Relaxed point defects in Sr3MoO6 (R-3)

Each is one defect in a periodic cell, named by the atoms that it adds and removes. Nearby atoms may have rearranged, and its site needn't be the most stable one. Unless it was free, the lattice is the bulk crystal's, which may come from another functional.

One O vacancy (Mo6O35Sr18, charge +2), loosely relaxed in r2SCAN:
59
Lattice="4.909 -8.5026 0 -4.909 -8.5026 0 0 0 -11.4488" pbc="T T T"
O -0.993 -12.545 -10.705
O 1.636 -11.565 -10.582
O -0.587 -9.817 -10.611
O 0.603 -1.48 -10.362
O 3.373 -8.312 -10.31
O -3.925 -7.297 -10.322
Sr 0.943 -7.964 -9.974
Sr -2.424 -5.343 -9.964
Sr 1.533 -3.717 -9.953
Mo 0.022 -11.306 -9.58
Sr -0.941 -14.602 -9.438
Sr 3.405 -10.459 -9.1
Sr -2.45 -8.853 -9.123
O -0.934 -6.918 -8.715
O 1.604 -5.897 -8.7
O -0.564 -4.229 -8.746
O 0.542 -12.908 -8.535
O -1.588 -11.111 -8.511
O 1.011 -10.088 -8.464
Mo 0.024 -5.668 -7.627
O -3.407 -8.729 -6.772
O 3.972 -9.702 -6.745
O -1.549 -5.45 -6.491
O 0.949 -4.396 -6.477
O 0.61 -7.086 -6.444
Sr -2.359 -11.047 -6.25
Sr 0.966 -13.493 -6.243
Sr 1.517 -9.367 -6.174
Mo 0.099 -0.238 -5.517
Sr -1.504 -7.591 -5.29
Sr -0.937 -3.489 -5.192
Sr 2.33 -5.888 -5.143
O -0.933 -12.583 -5.009
O 1.571 -11.532 -4.99
O -0.593 -9.883 -4.991
O 3.361 -8.136 -4.8
O -4.038 -7.149 -4.846
O 0.659 -1.578 -4.484
Mo -0.002 -11.319 -3.834
O -1.019 -6.949 -2.981
O 1.583 -5.888 -2.926
O -0.61 -4.173 -2.909
O 0.586 -12.781 -2.737
O -1.555 -11.119 -2.745
O 0.969 -10.091 -2.74
Sr -3.416 -6.553 -2.39
Sr 2.451 -8.143 -2.339
Sr 0.936 -2.4 -2.152
Mo -0.048 -5.705 -1.843
Sr -1.533 -13.274 -1.516
Sr 2.416 -11.685 -1.461
Sr -0.943 -9.05 -1.488
O -3.381 -8.71 -1.169
O -0.603 -15.52 -1.084
O 3.926 -9.723 -1.146
O 0.59 -7.214 -0.84
O -1.654 -5.487 -0.838
O 0.964 -4.464 -0.761
Mo 0.006 -0.02 -0.015

One Mo vacancy (Mo5O36Sr18, charge -6), relaxed in r2SCAN:
59
Lattice="4.909 -8.5026 0 -4.909 -8.5026 0 0 0 -11.4488" pbc="T T T"
O -0.971 -12.632 -10.68
O 1.612 -11.526 -10.678
O -0.637 -9.844 -10.677
O 3.365 -8.293 -10.325
O -3.954 -7.265 -10.329
O 0.595 -1.443 -10.327
Sr 0.945 -7.997 -10.007
Sr -2.487 -5.317 -10.006
Sr 1.55 -3.686 -10.007
Mo 0.001 -11.335 -9.554
Sr -0.955 -14.642 -9.136
Sr 3.345 -10.51 -9.133
Sr -2.384 -8.85 -9.138
O -0.951 -6.889 -9.042
O 1.539 -5.882 -9.038
O -0.578 -4.229 -9.04
O 0.703 -12.769 -8.554
O -1.588 -11.226 -8.549
O 0.891 -10.013 -8.549
Mo 0.002 -5.667 -7.811
O -0.89 -14.745 -6.937
O 3.395 -10.421 -6.932
O -2.495 -8.858 -6.937
O 0.586 -7.125 -6.793
O -1.55 -5.45 -6.791
O 0.969 -4.434 -6.789
Sr 0.906 -13.587 -6.113
Sr -2.41 -10.987 -6.103
Sr 1.505 -9.428 -6.108
Sr -1.505 -7.576 -5.344
Sr 2.412 -6.014 -5.348
Sr -0.903 -3.417 -5.338
O -0.967 -12.569 -4.661
O 1.552 -11.553 -4.66
O -0.584 -9.878 -4.66
O 2.496 -8.145 -4.516
O -3.394 -6.583 -4.518
O 0.892 -2.256 -4.515
Mo -0.001 -11.335 -3.641
O -0.888 -6.99 -2.902
O 1.59 -5.776 -2.902
O -0.701 -4.234 -2.897
O 0.581 -12.773 -2.411
O -1.537 -11.118 -2.413
O 0.953 -10.113 -2.41
Sr 2.386 -8.152 -2.314
Sr -3.342 -6.492 -2.319
Sr 0.957 -2.359 -2.315
Mo 0.001 -5.668 -1.897
Sr -1.547 -13.315 -1.446
Sr 2.489 -11.685 -1.445
Sr -0.943 -9.005 -1.443
O -0.593 -15.559 -1.124
O 3.955 -9.736 -1.122
O -3.362 -8.709 -1.125
O 0.639 -7.159 -0.774
O -1.61 -5.476 -0.773
O 0.973 -4.371 -0.772
Mo -4.908 -8.501 -0.001

One Mo vacancy (Mo5O36Sr18, charge -5, atomic moments summing to 0.8 μB), relaxed in r2SCAN:
59
Lattice="4.909 -8.5026 0 -4.909 -8.5026 0 0 0 -11.4488" pbc="T T T"
O -0.971 -12.629 -10.674
O 1.614 -11.529 -10.67
O -0.631 -9.842 -10.669
O 3.363 -8.291 -10.328
O -3.952 -7.266 -10.33
O 0.594 -1.445 -10.328
Sr 0.942 -7.99 -10.001
Sr -2.481 -5.318 -10.002
Sr 1.547 -3.691 -10.001
Mo 0.003 -11.334 -9.556
Sr -0.952 -14.651 -9.146
Sr 3.352 -10.501 -9.146
Sr -2.39 -8.849 -9.145
O -0.953 -6.888 -9.011
O 1.541 -5.881 -9.006
O -0.581 -4.224 -9.007
O 0.692 -12.778 -8.549
O -1.587 -11.212 -8.543
O 0.91 -10.021 -8.542
Mo 0.002 -5.666 -7.792
O -0.873 -14.817 -6.923
O 3.456 -10.362 -6.913
O -2.55 -8.84 -6.926
O 0.58 -7.123 -6.76
O -1.549 -5.444 -6.756
O 0.97 -4.437 -6.755
Sr 0.905 -13.583 -6.13
Sr -2.408 -10.988 -6.12
Sr 1.495 -9.423 -6.119
Sr -1.5 -7.581 -5.334
Sr 2.408 -6.013 -5.333
Sr -0.905 -3.424 -5.318
O -0.971 -12.565 -4.695
O 1.549 -11.557 -4.697
O -0.58 -9.879 -4.692
O 2.558 -8.167 -4.53
O -3.449 -6.633 -4.533
O 0.872 -2.188 -4.529
Mo -0.001 -11.336 -3.659
O -0.906 -6.981 -2.909
O 1.589 -5.791 -2.909
O -0.689 -4.225 -2.903
O 0.582 -12.777 -2.444
O -1.54 -11.12 -2.445
O 0.954 -10.113 -2.441
Sr 2.394 -8.153 -2.307
Sr -3.349 -6.5 -2.305
Sr 0.953 -2.351 -2.305
Mo 0 -5.669 -1.895
Sr -1.545 -13.312 -1.45
Sr 2.482 -11.685 -1.45
Sr -0.94 -9.012 -1.449
O -0.593 -15.558 -1.123
O 3.953 -9.737 -1.12
O -3.361 -8.712 -1.124
O 0.636 -7.16 -0.782
O -1.61 -5.473 -0.78
O 0.974 -4.373 -0.779
Mo -4.908 -8.501 -0.001

One interstitial O atom (Mo6O37Sr18, charge -2), loosely relaxed in r2SCAN:
61
Lattice="4.909 -8.5026 0 -4.909 -8.5026 0 0 0 -11.4488" pbc="T T T"
O 0.632 -1.57 -10.816
O 1.746 -11.651 -10.583
O -0.555 -9.94 -10.586
O -0.977 -12.647 -10.52
O 3.407 -8.343 -10.34
O -3.936 -7.374 -10.347
Sr -2.421 -5.459 -9.994
Sr 0.961 -8.062 -9.93
Sr 1.531 -3.81 -9.872
Mo 0.161 -11.395 -9.488
Sr -0.897 -14.773 -9.1
Sr -2.549 -9.049 -9.088
Sr 3.708 -10.499 -9.017
O -0.64 -4.435 -8.758
O -0.967 -7.091 -8.663
O 1.554 -6.001 -8.653
O 0.748 -13.003 -8.522
O 1.268 -10.086 -8.543
O 1.044 -2.256 -8.262
O -1.106 -11.103 -8.193
Mo -0.061 -5.775 -7.577
O -0.715 -15.458 -6.763
O 3.812 -9.711 -6.68
O -3.394 -8.557 -6.693
O -1.623 -5.495 -6.452
O 0.501 -7.213 -6.384
O 0.866 -4.556 -6.411
Sr -2.654 -10.992 -6.276
Sr 0.856 -13.624 -6.166
Sr 1.437 -9.428 -6.19
Mo 4.834 -8.462 -5.68
Sr 2.393 -6.024 -5.258
Sr -0.975 -3.37 -5.28
Sr -1.625 -7.631 -5.217
O -1.041 -12.559 -4.909
O 1.484 -11.561 -4.91
O -0.686 -9.893 -4.933
O 3.212 -8.227 -4.601
O -4.037 -7.121 -4.589
O 0.543 -1.46 -4.615
Mo -0.108 -11.313 -3.816
O -0.678 -4.147 -2.968
O -1 -6.944 -2.948
O 1.557 -5.824 -2.937
O 0.87 -10.054 -2.687
O 0.503 -12.73 -2.628
O -1.624 -11.094 -2.634
Sr 2.362 -8.1 -2.362
Sr -3.432 -6.463 -2.373
Sr 0.865 -2.277 -2.31
Mo -0.043 -5.637 -1.875
Sr 2.392 -11.631 -1.46
Sr -1.567 -13.24 -1.389
Sr -0.984 -9.019 -1.413
O 3.835 -9.654 -1.292
O -3.394 -8.609 -1.317
O -0.639 -15.495 -1.173
O -1.664 -5.421 -0.855
O 0.554 -7.136 -0.776
O 0.923 -4.379 -0.806
Mo 4.887 -8.512 -0.104

One interstitial O atom (Mo6O37Sr18, charge -1, atomic moments summing to 0.8 μB), loosely relaxed in r2SCAN:
61
Lattice="4.909 -8.5026 0 -4.909 -8.5026 0 0 0 -11.4488" pbc="T T T"
O 0.633 -1.55 -10.695
O -0.981 -12.652 -10.554
O 1.709 -11.617 -10.589
O -0.58 -9.922 -10.602
O 3.396 -8.327 -10.337
O -3.932 -7.35 -10.345
Sr 0.947 -8.029 -9.952
Sr -2.411 -5.41 -9.997
Sr 1.582 -3.721 -9.83
Mo 0.111 -11.391 -9.519
Sr -0.893 -14.768 -9.092
Sr -2.507 -8.975 -9.101
Sr 3.559 -10.462 -9.036
O -0.596 -4.341 -8.767
O -0.962 -7.021 -8.705
O 1.561 -5.951 -8.697
O 0.724 -12.963 -8.521
O 1.144 -10.082 -8.511
O -1.291 -11.169 -8.304
O 0.917 -2.093 -8.063
Mo -0.032 -5.738 -7.603
O -3.406 -8.695 -6.792
O -0.709 -15.488 -6.747
O 3.749 -9.711 -6.664
O -1.595 -5.48 -6.488
O 0.53 -7.185 -6.434
O 0.908 -4.528 -6.439
Sr 0.875 -13.642 -6.18
Sr -2.554 -11.005 -6.167
Sr 1.409 -9.43 -6.173
Mo 4.785 -8.493 -5.658
Sr -1.606 -7.644 -5.267
Sr -0.962 -3.383 -5.284
Sr 2.391 -6.02 -5.243
O -1.008 -12.589 -4.911
O 1.5 -11.577 -4.919
O -0.666 -9.901 -4.917
O -3.969 -7.192 -4.661
O 3.244 -8.226 -4.568
O 0.533 -1.476 -4.619
Mo -0.07 -11.344 -3.798
O -0.991 -6.948 -2.976
O -0.647 -4.153 -2.958
O 1.571 -5.84 -2.927
O 0.9 -10.086 -2.687
O 0.526 -12.763 -2.636
O -1.607 -11.123 -2.649
Sr -3.418 -6.506 -2.398
Sr 2.367 -8.117 -2.313
Sr 0.88 -2.298 -2.298
Mo -0.039 -5.651 -1.871
Sr 2.413 -11.654 -1.463
Sr -1.568 -13.266 -1.401
Sr -0.976 -9.032 -1.447
O -3.387 -8.642 -1.281
O -0.619 -15.517 -1.169
O 3.864 -9.679 -1.245
O -1.671 -5.447 -0.87
O 0.553 -7.165 -0.795
O 0.927 -4.412 -0.763
Mo 4.9 -8.51 -0.085

One interstitial Mo atom (Mo7O36Sr18, charge +6), loosely relaxed in r2SCAN:
61
Lattice="4.909 -8.5026 0 -4.909 -8.5026 0 0 0 -11.4488" pbc="T T T"
O 1.496 -11.616 -10.888
O -1.052 -12.676 -10.62
O -0.938 -9.997 -10.568
O 3.332 -8.059 -10.382
O -3.985 -7.279 -10.262
Sr 1.516 -3.808 -10.312
Sr 0.873 -7.807 -10.095
Sr -2.483 -5.321 -10.082
Mo 0.066 -11.4 -9.834
Sr 3.104 -10.32 -9.604
O 0.55 -1.64 -9.426
Sr -0.969 -14.662 -9.006
Sr -2.366 -8.765 -9.014
O -0.971 -6.712 -8.828
O 1.505 -5.745 -8.769
O 0.837 -10.025 -8.729
O -0.463 -3.884 -8.716
O 0.509 -12.673 -8.536
O -2.478 -11.115 -8
Mo 0.628 -2.437 -7.775
Mo -0.018 -5.668 -7.662
O -0.898 -1.686 -6.962
O -0.464 -15.656 -6.817
O -3.553 -9.238 -6.82
O 0.669 -6.958 -6.56
O 0.826 -4.028 -6.593
O -1.506 -5.43 -6.549
Sr 1.54 -9.493 -6.411
Sr 0.958 -13.572 -6.261
Mo -4.869 -8.439 -5.541
Sr -2.35 -10.951 -5.404
Sr 2.546 -5.956 -5.35
Sr -1.304 -7.584 -5.209
Sr -1.008 -3.458 -5.085
O 1.6 -11.532 -5.021
O -0.795 -12.659 -4.866
O -0.345 -9.807 -4.917
O 3.259 -8.341 -4.827
O -3.789 -7.271 -4.698
O 0.448 -1.446 -4.479
Mo 0.203 -11.34 -3.786
O 1.629 -5.998 -3.113
O -0.96 -7.014 -2.975
O -0.548 -4.237 -2.955
O -1.539 -11.079 -2.875
O 0.738 -12.788 -2.681
O 1.045 -10.184 -2.569
Sr 2.408 -8.218 -2.47
Sr -3.229 -6.525 -2.357
Sr 0.951 -2.301 -2.224
Mo 0.087 -5.752 -1.965
Sr -1.471 -13.278 -1.689
Sr 2.637 -11.746 -1.569
Sr -0.916 -9.107 -1.47
O -0.562 -15.566 -1.34
O 1.131 -4.459 -1.017
O -3.375 -8.729 -0.936
O 0.702 -7.246 -0.928
O -1.477 -5.499 -0.81
O 4.084 -9.869 -0.639
Mo -0.061 -16.739 -0.092

One interstitial Mo atom (Mo7O36Sr18, charge +5, atomic moments summing to 0.9 μB), loosely relaxed in r2SCAN:
61
Lattice="4.909 -8.5026 0 -4.909 -8.5026 0 0 0 -11.4488" pbc="T T T"
O 1.503 -11.625 -10.885
O -1.052 -12.666 -10.618
O -0.902 -9.981 -10.575
O 3.333 -8.046 -10.373
O -3.972 -7.225 -10.271
Sr 1.509 -3.779 -10.306
Sr 0.861 -7.81 -10.077
Sr -2.433 -5.31 -10.034
Mo 0.073 -11.397 -9.829
Sr 3.127 -10.311 -9.628
O 0.555 -1.527 -9.542
Sr -0.966 -14.652 -8.992
Sr -2.386 -8.773 -9.007
O -0.95 -6.715 -8.8
O 1.511 -5.774 -8.772
O 0.853 -10.033 -8.721
O -0.465 -3.897 -8.729
O 0.513 -12.67 -8.527
O -2.524 -11.163 -8.079
Mo 0.562 -2.448 -7.837
Mo 0.037 -5.684 -7.597
O -0.916 -1.666 -6.994
O -0.5 -15.592 -6.77
O -3.52 -9.109 -6.789
O 0.841 -4.155 -6.567
O 0.684 -7.028 -6.532
O -1.513 -5.467 -6.54
Sr 1.567 -9.498 -6.394
Sr 0.963 -13.568 -6.249
Mo -4.824 -8.422 -5.552
Sr -2.385 -10.986 -5.527
Sr 2.551 -5.989 -5.324
Sr -1.338 -7.613 -5.223
Sr -0.992 -3.459 -5.115
O 1.602 -11.542 -4.998
O -0.813 -12.659 -4.864
O -0.374 -9.838 -4.943
O 3.28 -8.369 -4.816
O -3.791 -7.244 -4.659
O 0.459 -1.459 -4.495
Mo 0.166 -11.338 -3.8
O 1.644 -6.009 -3.084
O -0.964 -7.011 -2.981
O -0.558 -4.25 -2.97
O -1.555 -11.078 -2.867
O 0.712 -12.788 -2.677
O 1.026 -10.174 -2.586
Sr 2.442 -8.235 -2.448
Sr -3.229 -6.518 -2.323
Sr 0.939 -2.287 -2.242
Mo 0.091 -5.755 -1.965
Sr -1.477 -13.278 -1.671
Sr 2.62 -11.748 -1.589
Sr -0.917 -9.104 -1.47
O -0.548 -15.56 -1.299
O 1.116 -4.443 -1.023
O -3.368 -8.739 -0.927
O 0.693 -7.249 -0.92
O -1.471 -5.493 -0.802
O 4.044 -9.834 -0.694
Mo -0.043 -16.745 -0.053

O in place of one Sr atom (Mo6O37Sr17, charge +2), loosely relaxed in r2SCAN:
60
Lattice="4.909 -8.5026 0 -4.909 -8.5026 0 0 0 -11.4488" pbc="T T T"
O -0.943 -12.171 -10.818
O -0.565 -9.439 -10.67
O -3.772 -7.338 -10.604
O 1.583 -11.601 -10.446
O 3.408 -8.343 -10.396
O 0.637 -1.471 -10.374
Sr 1.1 -7.676 -9.982
Sr -2.466 -5.378 -10.001
Sr 1.619 -3.767 -9.911
Mo -0.073 -10.92 -9.803
Sr 3.451 -10.427 -9.068
Sr -2.542 -8.744 -9.067
O -0.616 -4.204 -8.776
O -0.952 -6.883 -8.735
O 1.544 -5.786 -8.568
O 0.22 -13.903 -8.52
O -1.44 -11.017 -8.519
O 1.036 -9.973 -8.54
O -0.311 -15.129 -8.401
Mo -0.039 -5.619 -7.613
O -0.796 -15.344 -7.164
O -3.406 -8.754 -6.757
O 3.949 -9.822 -6.706
O -1.661 -5.415 -6.497
O 0.51 -7.068 -6.432
O 0.858 -4.341 -6.427
Sr -2.393 -11.038 -6.209
Sr 1.479 -9.349 -6.21
Sr 0.882 -13.612 -6.081
Mo 0.05 -0.254 -5.539
Sr -1.551 -7.582 -5.284
Sr 2.334 -5.917 -5.275
Sr -1.01 -3.481 -5.151
O -0.992 -12.568 -4.953
O 1.499 -11.516 -5.019
O -0.627 -9.864 -4.923
O 3.311 -8.182 -4.807
O -4.046 -7.222 -4.752
O 0.629 -1.581 -4.5
Mo -0.01 -11.326 -3.808
O -1.002 -6.922 -2.997
O 1.585 -5.84 -2.977
O -0.621 -4.157 -2.86
O 0.623 -12.806 -2.743
O -1.524 -11.161 -2.678
O 0.983 -10.122 -2.699
Sr 2.475 -8.172 -2.424
Sr -3.389 -6.57 -2.362
Sr 0.974 -2.449 -2.169
Mo 0.01 -5.704 -1.861
Sr -0.955 -8.995 -1.603
Sr -1.495 -13.345 -1.469
Sr 2.428 -11.694 -1.41
O -3.382 -8.785 -1.289
O -0.601 -15.599 -1.211
O 3.957 -9.769 -1.207
O 0.646 -7.231 -0.907
O -1.607 -5.495 -0.817
O 1.017 -4.518 -0.719
Mo 4.883 -8.491 -0.019

O in place of one Sr atom (Mo6O37Sr17, charge -2), loosely relaxed in r2SCAN:
60
Lattice="4.909 -8.5026 0 -4.909 -8.5026 0 0 0 -11.4488" pbc="T T T"
O -1.047 -12.076 -10.919
O 1.588 -11.564 -10.613
O -0.587 -9.578 -10.518
O 3.373 -8.397 -10.475
O -3.825 -7.373 -10.509
O 0.623 -1.523 -10.332
Sr 1.052 -7.75 -9.986
Sr -2.545 -5.352 -9.952
Sr 1.618 -3.784 -9.925
Mo -0.017 -11.141 -9.631
Sr 3.367 -10.456 -9.115
Sr -2.492 -8.828 -9.066
O 0.288 -13.202 -8.742
O -1.022 -6.886 -8.749
O -0.629 -4.216 -8.73
O 1.067 -9.721 -8.63
O 1.482 -5.828 -8.626
O -1.517 -11.082 -8.449
O 1.039 -12.064 -8.122
Mo -0.06 -5.675 -7.614
O 3.882 -9.908 -6.78
O -3.343 -8.813 -6.779
O -0.701 -15.666 -6.719
O 0.494 -7.176 -6.47
O -1.663 -5.497 -6.476
O 0.867 -4.472 -6.391
Sr 0.782 -13.749 -6.302
Sr 1.444 -9.481 -6.267
Sr -2.518 -11.063 -6.126
Mo 4.828 -8.581 -5.728
Sr -1.596 -7.676 -5.279
Sr 2.383 -6.119 -5.319
Sr -1.019 -3.434 -5.251
O -1.014 -12.675 -4.959
O 1.476 -11.656 -4.98
O -0.627 -9.962 -4.956
O 3.21 -8.428 -4.647
O -3.973 -7.309 -4.646
O 0.574 -1.604 -4.636
Mo -0.028 -11.434 -3.836
O -1.013 -7.049 -2.964
O 1.579 -5.941 -2.986
O -0.655 -4.274 -2.953
O 0.568 -12.874 -2.693
O -1.584 -11.226 -2.726
O 0.93 -10.205 -2.694
Sr -3.396 -6.655 -2.357
Sr 0.899 -2.397 -2.352
Sr 2.462 -8.264 -2.346
Mo -0.02 -5.767 -1.897
Sr -1.538 -13.371 -1.459
Sr 2.441 -11.756 -1.462
Sr -0.961 -9.164 -1.434
O -3.369 -8.842 -1.261
O -0.59 -15.625 -1.212
O 3.945 -9.854 -1.198
O 0.61 -7.282 -0.894
O -1.619 -5.533 -0.812
O 0.976 -4.537 -0.776
Mo 0.006 -0.038 -0.001

O in place of one Sr atom (Mo6O37Sr17, charge -4), loosely relaxed in r2SCAN:
60
Lattice="4.909 -8.5026 0 -4.909 -8.5026 0 0 0 -11.4488" pbc="T T T"
O -0.754 -11.885 -10.918
O 2.565 -5.817 -10.765
O 1.837 -11.435 -10.575
O 3.517 -8.497 -10.475
O -3.741 -7.354 -10.536
O -0.411 -9.397 -10.404
O 0.791 -1.54 -10.4
Sr 1.316 -7.568 -9.931
Sr -2.544 -5.287 -9.933
Sr 1.846 -3.929 -9.815
Mo 0.175 -11.089 -9.554
Sr 3.571 -10.437 -9.083
Sr -2.368 -8.807 -9.105
O -0.985 -6.809 -8.683
O -0.55 -4.216 -8.692
O 0.713 -12.587 -8.511
O 1.252 -9.841 -8.499
O -1.429 -10.986 -8.407
O 1.581 -5.828 -8.168
Mo -0.086 -5.636 -7.5
O -3.374 -8.735 -6.804
O -0.706 -15.577 -6.709
O 3.866 -9.831 -6.738
O -1.696 -5.434 -6.374
Sr 0.77 -13.642 -6.333
O 0.401 -7.165 -6.299
Sr -2.535 -11.004 -6.155
Sr 1.432 -9.397 -6.161
O 0.788 -4.362 -6.233
Mo 4.826 -8.498 -5.717
Sr 2.34 -6.05 -5.3
Sr -1.644 -7.656 -5.193
Sr -1.072 -3.339 -5.178
O -1.047 -12.626 -4.962
O 1.418 -11.606 -5.03
O -0.687 -9.935 -4.913
O 3.204 -8.355 -4.613
O -4.008 -7.234 -4.631
O 0.597 -1.509 -4.632
Mo -0.066 -11.422 -3.787
O -1.034 -7.025 -2.955
O 1.574 -5.912 -2.956
O -0.737 -4.24 -2.994
O 0.588 -12.842 -2.707
O -1.556 -11.226 -2.656
O 0.952 -10.162 -2.71
Sr 0.928 -2.402 -2.383
Sr 2.47 -8.194 -2.278
Sr -3.341 -6.615 -2.335
Mo -0.026 -5.713 -1.86
Sr 2.472 -11.709 -1.448
O -0.48 -15.685 -1.257
O 4.003 -9.839 -1.256
Sr -0.896 -9.167 -1.311
O -3.27 -8.864 -1.304
Sr -1.55 -13.453 -1.238
O 0.549 -7.21 -0.869
O 0.84 -4.397 -0.868
O -1.672 -5.486 -0.796
Mo -4.797 -8.566 -0.032

O in place of one Sr atom (Mo6O37Sr17, charge +1, atomic moments summing to 0.9 μB), loosely relaxed in r2SCAN:
60
Lattice="4.909 -8.5026 0 -4.909 -8.5026 0 0 0 -11.4488" pbc="T T T"
O -0.963 -12.17 -10.83
O -0.562 -9.44 -10.667
O -3.822 -7.323 -10.56
O 1.568 -11.614 -10.453
O 3.406 -8.362 -10.413
O 0.653 -1.487 -10.373
Sr 1.12 -7.694 -9.994
Sr -2.496 -5.382 -9.995
Sr 1.596 -3.756 -9.927
Mo -0.08 -10.928 -9.805
Sr 3.461 -10.424 -9.113
Sr -2.566 -8.739 -9.081
O -0.64 -4.205 -8.773
O -0.957 -6.887 -8.744
O 1.528 -5.779 -8.615
O -1.451 -11.026 -8.53
O 1.038 -10 -8.532
O 0.227 -13.891 -8.424
O -0.322 -15.128 -8.303
Mo -0.032 -5.622 -7.632
O -0.798 -15.34 -7.034
O -3.389 -8.742 -6.756
O 3.955 -9.809 -6.724
O 0.542 -7.078 -6.46
O -1.641 -5.426 -6.485
O 0.881 -4.344 -6.447
Sr -2.385 -11.039 -6.232
Sr 1.492 -9.343 -6.206
Sr 0.901 -13.635 -6.01
Mo 0.06 -0.243 -5.544
Sr -1.517 -7.585 -5.297
Sr 2.33 -5.925 -5.265
Sr -0.992 -3.477 -5.181
O -0.999 -12.559 -4.965
O 1.515 -11.505 -5.016
O -0.62 -9.864 -4.951
O 3.326 -8.189 -4.793
O -4.005 -7.252 -4.713
O 0.636 -1.595 -4.528
Mo -0.012 -11.318 -3.812
O -1.002 -6.921 -3.011
O 1.595 -5.851 -2.974
O -0.624 -4.164 -2.887
O 0.619 -12.812 -2.772
O -1.532 -11.149 -2.694
O 0.966 -10.123 -2.695
Sr 2.476 -8.181 -2.404
Sr -3.384 -6.58 -2.336
Sr 0.94 -2.402 -2.157
Mo 0 -5.694 -1.878
Sr -0.972 -8.98 -1.596
Sr -1.501 -13.344 -1.493
Sr 2.434 -11.7 -1.419
O -3.372 -8.771 -1.291
O -0.607 -15.579 -1.23
O 3.917 -9.782 -1.205
O 0.633 -7.222 -0.902
O -1.604 -5.492 -0.813
O 1.021 -4.502 -0.741
Mo -0.007 -16.985 -0.043

O in place of one Sr atom (Mo6O37Sr17, charge -1, atomic moments summing to 0.9 μB), loosely relaxed in r2SCAN:
60
Lattice="4.909 -8.5026 0 -4.909 -8.5026 0 0 0 -11.4488" pbc="T T T"
O -0.971 -12.227 -10.783
O -0.606 -9.485 -10.657
O -3.834 -7.323 -10.557
O 1.568 -11.546 -10.544
O 3.374 -8.373 -10.46
O 0.626 -1.48 -10.324
Sr 1.085 -7.735 -9.969
Sr -2.47 -5.36 -10.037
Sr 1.572 -3.75 -9.935
Mo -0.09 -10.966 -9.764
Sr 3.42 -10.418 -9.113
Sr -2.575 -8.731 -9.047
O -0.978 -6.879 -8.789
O -0.65 -4.203 -8.745
O 1.015 -9.906 -8.576
O 1.499 -5.79 -8.639
O 0.411 -13.788 -8.541
O -1.557 -10.956 -8.547
O 0.541 -12.486 -8.197
Mo -0.052 -5.661 -7.615
O 3.87 -9.907 -6.779
O -3.342 -8.79 -6.772
O -0.695 -15.672 -6.679
O 0.509 -7.176 -6.511
O -1.639 -5.492 -6.479
O 0.883 -4.464 -6.413
Sr -2.498 -11.048 -6.17
Sr 1.465 -9.458 -6.193
Sr 0.842 -13.824 -6.077
Mo 4.832 -8.598 -5.709
Sr -1.574 -7.683 -5.296
Sr 2.381 -6.111 -5.322
Sr -0.999 -3.429 -5.248
O 1.473 -11.643 -4.985
O -1.031 -12.654 -4.933
O -0.634 -9.949 -4.933
O 0.595 -1.632 -4.66
O 3.215 -8.447 -4.633
O -3.959 -7.349 -4.6
Mo -0.033 -11.425 -3.819
O -0.983 -6.988 -3.006
O 1.601 -5.912 -2.985
O -0.643 -4.228 -2.943
O 0.588 -12.871 -2.702
O -1.558 -11.213 -2.674
O 0.944 -10.195 -2.694
Sr 0.912 -2.364 -2.36
Sr 2.46 -8.249 -2.347
Sr -3.382 -6.632 -2.333
Mo 0.01 -5.719 -1.916
Sr -0.964 -9.05 -1.582
Sr -1.522 -13.379 -1.461
Sr 2.446 -11.733 -1.454
O -3.364 -8.821 -1.261
O -0.601 -15.615 -1.232
O 3.943 -9.834 -1.187
O 0.616 -7.232 -0.88
O -1.606 -5.507 -0.838
O 1.002 -4.486 -0.795
Mo 0.001 -0.011 -0.026

O in place of one Sr atom (Mo6O37Sr17, charge -3, atomic moments summing to 0.8 μB), loosely relaxed in r2SCAN:
60
Lattice="4.909 -8.5026 0 -4.909 -8.5026 0 0 0 -11.4488" pbc="T T T"
Mo -4.826 -8.512 -11.445
O 2.421 -5.883 -10.953
O -0.797 -11.99 -10.903
O 1.793 -11.437 -10.566
O -3.782 -7.314 -10.482
O -0.473 -9.463 -10.425
O 3.479 -8.416 -10.428
O 0.743 -1.506 -10.363
Sr 1.165 -7.697 -9.902
Sr -2.528 -5.271 -9.92
Sr 1.765 -3.854 -9.872
Mo 0.124 -11.143 -9.544
Sr 3.531 -10.413 -9.071
Sr -2.4 -8.802 -9.077
O -0.968 -6.814 -8.699
O -0.539 -4.194 -8.701
O 0.662 -12.622 -8.509
O 1.185 -9.874 -8.489
O -1.499 -11.025 -8.432
O 1.583 -5.818 -8.299
Mo -0.049 -5.626 -7.522
O -3.351 -8.741 -6.781
O -0.698 -15.606 -6.706
O 3.886 -9.852 -6.718
O -1.672 -5.432 -6.406
Sr 0.787 -13.665 -6.321
O 0.451 -7.15 -6.349
O 0.831 -4.388 -6.262
Sr 1.472 -9.389 -6.157
Sr -2.518 -11.005 -6.14
Mo 4.845 -8.513 -5.696
Sr 2.371 -6.062 -5.281
Sr -1.612 -7.643 -5.231
Sr -1.034 -3.366 -5.169
O -1.022 -12.628 -4.951
O 1.45 -11.604 -5.036
O -0.644 -9.923 -4.93
O 3.232 -8.355 -4.592
O -3.977 -7.23 -4.634
O 0.611 -1.523 -4.606
Mo -0.025 -11.397 -3.817
O -1 -6.973 -2.971
O 1.6 -5.91 -2.929
O -0.67 -4.218 -2.931
O 0.616 -12.827 -2.713
O -1.548 -11.203 -2.691
O 0.967 -10.157 -2.711
Sr 2.474 -8.187 -2.263
Sr -3.332 -6.613 -2.334
Sr 0.927 -2.367 -2.323
Mo -0.013 -5.731 -1.85
Sr -1.487 -13.374 -1.405
Sr 2.474 -11.701 -1.423
Sr -0.91 -9.186 -1.325
O -0.484 -15.637 -1.234
O 3.987 -9.805 -1.194
O -3.281 -8.822 -1.244
O 0.517 -7.253 -0.867
O -1.637 -5.479 -0.784
O 0.946 -4.439 -0.8
